Relaxed structures from a DFT study of interstitial O in amorphous Ga-Zn oxide (Ga:Zn = 2:1)

They can include metastable forms and reference structures, such as a clean host or a free molecule. Learned potentials proposed many of the starting structures, and made any amorphous part.

A periodic cell (Ga48O97Zn24, charge -1, net moment 1 μB), relaxed in HSE06:
169
Lattice="12.9038 0 0 0 12.9038 0 0 0 12.9038" pbc="T T T"
O 6.691 6.274 0.04
Zn 2.522 4.577 0.106
O 9.018 0.203 0.214
Ga 5.575 2.709 0.151
O 10.908 2.7 0.174
Ga 9.114 3.264 0.312
O 9.399 5.09 0.276
Ga 12.206 10.888 0.291
O 5.829 0.727 0.434
Ga 4.777 9.271 0.536
O 0.809 3.524 0.629
O 4.35 11.034 0.582
O 3.763 2.992 0.739
O 1.8 0.578 1.018
O 9.081 10.348 1.124
O 11.516 12.481 1.096
O 11.926 6.088 1.31
O 11.68 9.458 1.344
O 6.39 8.848 1.392
O 1.921 5.898 1.455
Ga 9.718 12.003 1.517
Ga 1.892 7.707 1.552
Ga 5.238 12.258 1.604
Ga 6.973 7.05 1.728
O 8.797 7.222 1.712
O 3.655 8.333 1.69
O 5.974 3.384 1.843
Ga 10.151 5.998 1.837
Zn 12.872 0.712 2.025
O 8.913 2.642 2.045
Zn 0.436 4.787 2.084
Ga 7.647 9.965 2.106
O 6.816 11.65 2.371
Ga 4.123 3.401 2.558
Ga 2.525 0.561 2.732
Zn 10.618 2.985 2.753
Ga 7.372 3.002 2.982
O 3.417 5.079 3.043
O 0.999 8.467 2.999
Ga 12.154 9.1 3.037
O 4.069 12.497 3.019
O 12.237 2.215 3.112
O 5.886 6.749 3.153
O 2.813 2.263 3.327
O 10.306 4.858 3.259
Ga 4.547 7.995 3.334
O 9.386 12.268 3.291
O 0.989 12.785 3.467
O 11.024 7.791 3.753
O 8.074 9.332 3.807
Ga 7.647 12.623 3.781
O 7.061 1.417 3.899
O 7.618 4.46 4.036
O 0.483 4.714 4.013
O 5.082 9.664 3.998
O 11.96 10.607 4.131
O 4.818 3.465 4.312
O 3.225 7.453 4.448
Zn 5.798 5.155 4.465
Zn 3.791 11.148 4.511
Ga 0.169 2.963 4.583
Zn 2.227 5.627 4.601
Ga 9.458 8.26 4.626
Zn 12.167 6.327 4.712
Ga 9.26 5.075 4.84
O 1.906 10.528 4.76
Zn 10.226 11.183 4.767
Ga 0.441 11.678 4.801
Ga 1.81 8.649 4.89
Ga 6.65 9.882 4.941
O 8.523 6.782 5.053
Ga 3.176 2.617 5.203
O 7.198 11.6 5.253
O 1.422 1.989 5.529
Zn 6.029 1.99 5.458
O 0.845 7.126 5.453
O 4.219 1.33 5.945
O 10.886 5.562 5.862
O 9.831 9.484 5.973
O 2.887 4.322 6.093
O 9.619 12.388 6.114
O 12.092 2.866 6.151
O 9.232 3.675 6.216
O 5.265 6.181 6.152
Zn 7.076 6.902 6.308
O 12.602 12.615 6.251
O 6.595 8.797 6.404
O 4.379 11.388 6.412
O 6.259 3.581 6.484
Zn 3.752 7.269 6.57
O 2.716 8.88 6.617
Ga 10.947 4.06 6.911
O 6.647 0.734 6.977
Ga 0.315 1.409 6.978
Ga 7.946 12.361 6.981
Ga 4.897 0.134 7.154
Zn 4.838 4.544 7.186
Ga 7.785 3.904 7.304
O 12.595 9.057 7.273
Ga 10.874 12.663 7.401
Zn 0.773 7.453 7.474
Ga 10.838 9.43 7.494
Ga 3.352 10.307 7.507
O 7.727 5.731 7.727
Ga 2.304 4.776 7.837
O 2.456 6.553 7.838
O 11.576 1.284 8.107
Ga 6.386 9.421 8.085
O 7.089 11.104 8.168
O 1.444 1.261 8.431
O 11.242 11.106 8.366
O 2.07 11.181 8.428
O 9.016 0.113 8.492
Zn 0.369 10.424 8.473
O 0.801 4.136 8.571
O 4.633 9.429 8.681
O 3.801 4.094 8.753
O 10.909 4.29 8.751
O 4.441 0.121 8.894
O 7.86 3.133 8.934
O 12.547 6.748 9.022
O 10.262 8.605 9.105
O 7.35 8.257 9.193
Zn 2.521 12.823 9.318
Ga 7.274 6.348 9.354
Ga 8.343 1.474 9.466
Ga 12.434 5.017 9.555
Zn 1.419 2.622 9.725
Ga 11.367 1.612 9.869
Zn 9.33 4.084 9.888
Ga 11.802 8.07 10.031
Ga 7.213 11.574 9.982
O 5.683 5.975 10.062
O 0.259 9.305 10.133
Ga 8.77 8.919 10.207
Zn 10.609 11.391 10.287
O 8.759 10.722 10.391
Zn 4.805 0.957 10.543
O 9.713 2.216 10.519
O 8.578 5.726 10.513
Ga 4.551 9.73 10.525
O 7.183 0.462 10.607
Ga 4.049 4.058 10.579
O 12.569 2.716 10.664
O 11.485 0.099 10.862
O 5.85 10.894 10.913
O 5.205 2.727 11.215
O 2.431 3.285 11.186
O 2.926 10.125 11.176
O 3.019 0.374 11.267
O 12.525 5.202 11.456
Ga 1.314 9.406 11.6
Ga 5.271 6.556 11.723
O 11.246 7.631 11.717
O 4.871 8.36 11.833
O 3.907 5.379 11.894
O 8.645 8.178 11.868
O 11.079 10.441 11.868
Ga 8.459 6.388 12.225
Ga 12.411 3.529 12.293
Ga 7.468 0.794 12.44
Zn 10.776 0.817 12.449
O 7.559 2.648 12.487
Zn 2.714 11.796 12.477
Zn 2.453 1.836 12.573
Ga 12.519 6.715 12.591
O 1.113 7.888 12.719
O 1.047 10.797 12.803
Zn 10.134 9.057 12.881

A periodic cell (Ga48O97Zn24, charge -2), relaxed in r2SCAN:
169
Lattice="12.9038 0 0 0 12.9038 0 0 0 12.9038" pbc="T T T"
O 6.641 6.306 0.03
Zn 10.25 8.973 0.005
Ga 5.611 2.694 0.133
O 9.045 0.153 0.204
O 10.954 2.704 0.184
Ga 9.136 3.215 0.288
O 9.294 5.051 0.311
Ga 12.226 10.914 0.309
O 5.852 0.696 0.443
Zn 2.744 4.757 0.581
Ga 4.755 9.279 0.559
O 4.312 11.04 0.6
O 3.828 2.901 0.736
O 0.874 3.446 0.689
O 1.855 0.586 1.017
O 1.375 6.145 0.983
O 9.117 10.277 1.137
O 11.524 12.499 1.128
O 11.802 6.026 1.309
Ga 1.831 7.882 1.442
O 6.359 8.823 1.41
O 11.73 9.482 1.373
Ga 9.734 11.951 1.519
Ga 5.249 12.244 1.616
O 3.64 8.283 1.686
O 6.037 3.395 1.825
Ga 6.918 7.008 1.75
O 8.734 7.201 1.766
Ga 10.077 5.96 1.858
Zn 0.009 0.739 2.005
O 8.947 2.58 2.031
Zn 0.355 4.789 2.049
Ga 7.667 9.907 2.104
O 6.823 11.599 2.369
O 3.26 4.995 2.542
Ga 4.179 3.402 2.568
Ga 2.553 0.555 2.747
Zn 10.653 2.975 2.714
Ga 7.412 2.968 2.972
O 1.012 8.514 2.985
O 12.272 2.222 3.109
Ga 12.146 9.096 3.079
O 4.095 12.479 3.051
O 5.847 6.681 3.184
O 2.84 2.251 3.346
O 10.302 4.82 3.288
Ga 4.506 7.93 3.345
O 9.391 12.215 3.298
O 0.998 12.771 3.452
O 10.993 7.789 3.751
O 8.04 9.292 3.828
Ga 7.652 12.585 3.778
O 7.072 1.385 3.899
O 0.535 4.735 3.979
O 5.033 9.602 4.018
O 7.651 4.412 4.059
O 11.953 10.605 4.163
O 4.862 3.425 4.317
Zn 2.43 5.445 4.264
O 3.158 7.316 4.404
Zn 5.852 5.087 4.528
Zn 3.782 11.131 4.527
Ga 0.202 2.981 4.578
Zn 12.185 6.308 4.692
Ga 9.44 8.246 4.651
O 1.905 10.531 4.769
Zn 10.225 11.159 4.8
Ga 0.441 11.685 4.808
Ga 9.283 5.043 4.873
Ga 1.792 8.632 4.879
Ga 6.609 9.857 4.951
O 8.525 6.749 5.086
Ga 3.194 2.589 5.209
O 7.174 11.578 5.258
O 1.431 1.97 5.529
Zn 6.031 1.985 5.451
O 0.707 7.267 5.47
O 10.917 5.552 5.873
O 4.225 1.311 5.978
O 2.901 4.32 6.021
O 9.791 9.476 6.011
O 12.098 2.865 6.133
O 9.598 12.402 6.098
O 5.266 6.148 6.159
O 9.251 3.664 6.269
Zn 7.066 6.887 6.319
O 12.581 12.612 6.253
O 6.593 8.777 6.424
O 4.434 11.367 6.405
O 6.261 3.582 6.498
Zn 3.708 7.184 6.513
O 2.824 8.865 6.525
Ga 10.982 4.058 6.946
O 6.653 0.745 6.989
Ga 0.311 1.395 6.972
Ga 7.932 12.352 6.974
Ga 4.909 0.112 7.178
Ga 7.789 3.896 7.335
Zn 4.861 4.545 7.259
O 12.571 9.087 7.26
Ga 10.822 12.69 7.425
Zn 0.689 7.44 7.451
Ga 10.817 9.422 7.534
Ga 3.378 10.281 7.482
Ga 2.27 4.767 7.763
O 7.698 5.728 7.755
O 2.392 6.551 7.787
O 11.569 1.308 8.111
Ga 6.392 9.408 8.108
O 7.091 11.101 8.175
O 2.07 11.208 8.317
O 1.456 1.201 8.41
Zn 0.352 10.494 8.381
O 11.213 11.126 8.369
O 9.025 0.127 8.481
O 0.771 4.102 8.507
O 4.637 9.448 8.701
O 3.762 4.132 8.762
O 10.919 4.309 8.784
O 4.468 0.068 8.931
O 7.848 3.138 8.974
O 12.588 6.757 9.065
O 7.364 8.256 9.226
O 10.302 8.579 9.161
Ga 7.228 6.349 9.381
Zn 2.524 12.76 9.364
Ga 8.354 1.476 9.486
Ga 12.478 5.008 9.589
Zn 1.445 2.577 9.673
Ga 11.383 1.618 9.887
Zn 9.341 4.092 9.912
Ga 7.241 11.564 9.992
O 5.605 6.031 10.064
Ga 11.871 8.082 10.108
O 0.235 9.428 10.063
Ga 8.8 8.908 10.242
Zn 10.655 11.37 10.306
O 8.802 10.717 10.378
Zn 4.736 1.089 10.492
O 9.725 2.224 10.541
O 8.53 5.705 10.531
Ga 4.549 9.807 10.539
O 7.204 0.445 10.604
Ga 3.963 4.1 10.631
O 12.599 2.716 10.655
O 11.499 0.096 10.875
O 2.932 10.387 11.045
O 5.961 10.807 10.984
O 2.382 3.286 11.127
O 2.993 0.48 11.242
O 5.22 2.801 11.187
O 12.582 5.192 11.474
Ga 1.331 9.644 11.489
Ga 5.202 6.595 11.738
O 11.414 7.614 11.813
O 4.743 8.395 11.839
O 8.722 8.147 11.901
O 11.08 10.439 11.904
O 3.88 5.384 12.004
Ga 8.421 6.369 12.244
Ga 12.51 3.525 12.304
Ga 7.483 0.736 12.442
Zn 10.814 0.815 12.476
O 7.576 2.595 12.464
Zn 2.721 11.972 12.532
Zn 2.384 1.985 12.611
O 1.164 8.21 12.627
Ga 12.744 6.676 12.694
O 1.029 11.018 12.706

A periodic cell (Ga48O97Zn24, charge -2), relaxed in HSE06:
169
Lattice="12.9038 0 0 0 12.9038 0 0 0 12.9038" pbc="T T T"
O 6.643 6.319 0.023
Zn 10.25 8.978 0.006
Ga 5.607 2.681 0.139
O 9.038 0.156 0.219
O 10.942 2.703 0.168
Ga 9.131 3.21 0.296
O 9.284 5.043 0.303
Ga 12.223 10.916 0.311
O 5.855 0.688 0.442
Zn 2.747 4.76 0.575
Ga 4.756 9.28 0.559
O 4.322 11.04 0.596
O 3.829 2.895 0.739
O 0.861 3.449 0.675
O 1.846 0.584 1.029
O 1.372 6.15 0.984
O 9.109 10.284 1.143
O 11.521 12.497 1.128
O 11.794 6.008 1.297
Ga 1.828 7.885 1.444
O 6.362 8.833 1.409
O 11.725 9.499 1.385
Ga 9.733 11.951 1.521
Ga 5.25 12.24 1.615
Ga 6.923 7.022 1.737
O 3.636 8.296 1.687
O 6.029 3.375 1.831
Ga 10.071 5.941 1.841
O 8.736 7.186 1.757
Zn 0.003 0.733 2.025
O 8.939 2.586 2.037
Zn 0.36 4.786 2.043
Ga 7.664 9.916 2.111
O 6.819 11.601 2.377
O 3.249 4.977 2.538
Ga 4.173 3.393 2.569
Ga 2.553 0.547 2.748
Zn 10.635 2.97 2.745
Ga 7.404 2.965 2.977
O 1.01 8.516 2.982
O 4.089 12.466 3.04
O 12.26 2.225 3.123
Ga 12.15 9.107 3.083
O 5.84 6.686 3.155
O 10.284 4.821 3.282
Ga 4.506 7.934 3.338
O 9.384 12.214 3.296
O 2.857 2.232 3.353
O 1.003 12.776 3.466
O 11.002 7.806 3.763
O 8.045 9.288 3.826
Ga 7.651 12.582 3.783
O 7.076 1.382 3.9
O 0.534 4.734 3.978
O 5.043 9.592 4.026
O 7.647 4.406 4.062
O 11.957 10.613 4.165
O 4.854 3.435 4.316
Zn 2.43 5.442 4.26
O 3.159 7.316 4.393
Zn 5.848 5.097 4.5
Zn 3.785 11.121 4.53
Ga 0.191 2.99 4.586
Zn 12.189 6.324 4.697
Ga 9.447 8.245 4.655
O 1.902 10.527 4.766
Zn 10.228 11.166 4.801
Ga 0.445 11.684 4.811
Ga 9.278 5.051 4.869
Ga 1.799 8.632 4.878
Ga 6.62 9.848 4.952
O 8.529 6.754 5.089
Ga 3.191 2.589 5.211
O 7.185 11.566 5.255
Zn 6.025 1.983 5.447
O 1.424 1.992 5.531
O 0.714 7.278 5.474
O 10.919 5.547 5.859
O 4.22 1.318 5.979
O 2.909 4.319 6.037
O 9.806 9.47 6.012
O 12.095 2.87 6.142
O 5.274 6.148 6.138
O 9.599 12.4 6.105
O 9.248 3.682 6.269
Zn 7.069 6.891 6.329
O 12.588 12.614 6.253
O 6.601 8.783 6.432
O 4.422 11.38 6.41
O 6.263 3.56 6.51
Zn 3.714 7.183 6.505
O 2.851 8.875 6.507
Ga 10.977 4.066 6.94
O 6.647 0.726 6.973
Ga 0.307 1.393 6.967
Ga 7.931 12.348 6.975
Ga 4.904 0.121 7.175
Zn 4.848 4.531 7.22
Ga 7.785 3.895 7.333
O 12.575 9.093 7.269
Ga 10.814 12.691 7.431
Zn 0.695 7.446 7.455
Ga 10.825 9.425 7.536
Ga 3.385 10.281 7.483
Ga 2.284 4.781 7.78
O 7.687 5.72 7.759
O 2.402 6.561 7.783
O 11.569 1.301 8.113
Ga 6.4 9.412 8.114
O 7.1 11.101 8.181
O 2.079 11.193 8.328
O 1.444 1.215 8.407
Zn 0.354 10.491 8.397
O 11.212 11.127 8.365
O 9.023 0.131 8.472
O 0.783 4.128 8.523
O 4.646 9.452 8.702
O 3.774 4.153 8.767
O 10.928 4.328 8.774
O 4.456 0.103 8.921
O 7.866 3.126 8.961
O 12.59 6.77 9.069
O 7.376 8.254 9.217
O 10.31 8.585 9.161
Zn 2.518 12.774 9.339
Ga 7.231 6.35 9.381
Ga 8.364 1.471 9.49
Ga 12.477 5.027 9.584
Zn 1.43 2.594 9.673
Ga 11.386 1.611 9.887
Zn 9.347 4.091 9.894
Ga 7.249 11.56 9.996
O 5.614 6.052 10.066
Ga 11.873 8.089 10.113
O 0.234 9.43 10.077
Ga 8.805 8.901 10.238
Zn 10.654 11.363 10.308
O 8.801 10.705 10.376
Zn 4.698 1.097 10.502
O 9.733 2.226 10.528
O 8.525 5.698 10.527
Ga 4.549 9.798 10.539
O 7.234 0.434 10.61
Ga 3.967 4.098 10.632
O 12.597 2.701 10.664
O 11.484 0.094 10.874
O 5.959 10.801 10.966
O 2.398 3.274 11.122
O 2.935 10.36 11.062
O 2.973 0.47 11.243
O 5.221 2.8 11.196
O 12.574 5.189 11.467
Ga 1.331 9.633 11.499
Ga 5.202 6.598 11.735
O 11.43 7.618 11.814
O 4.752 8.394 11.845
O 8.738 8.132 11.889
O 11.08 10.44 11.91
O 3.887 5.385 11.997
Ga 8.417 6.362 12.235
Ga 12.494 3.526 12.298
Ga 7.484 0.736 12.443
Zn 10.802 0.81 12.477
O 7.575 2.588 12.475
Zn 2.713 11.959 12.527
Zn 2.378 1.982 12.618
O 1.163 8.204 12.633
Ga 12.745 6.668 12.694
O 1.023 11.005 12.709
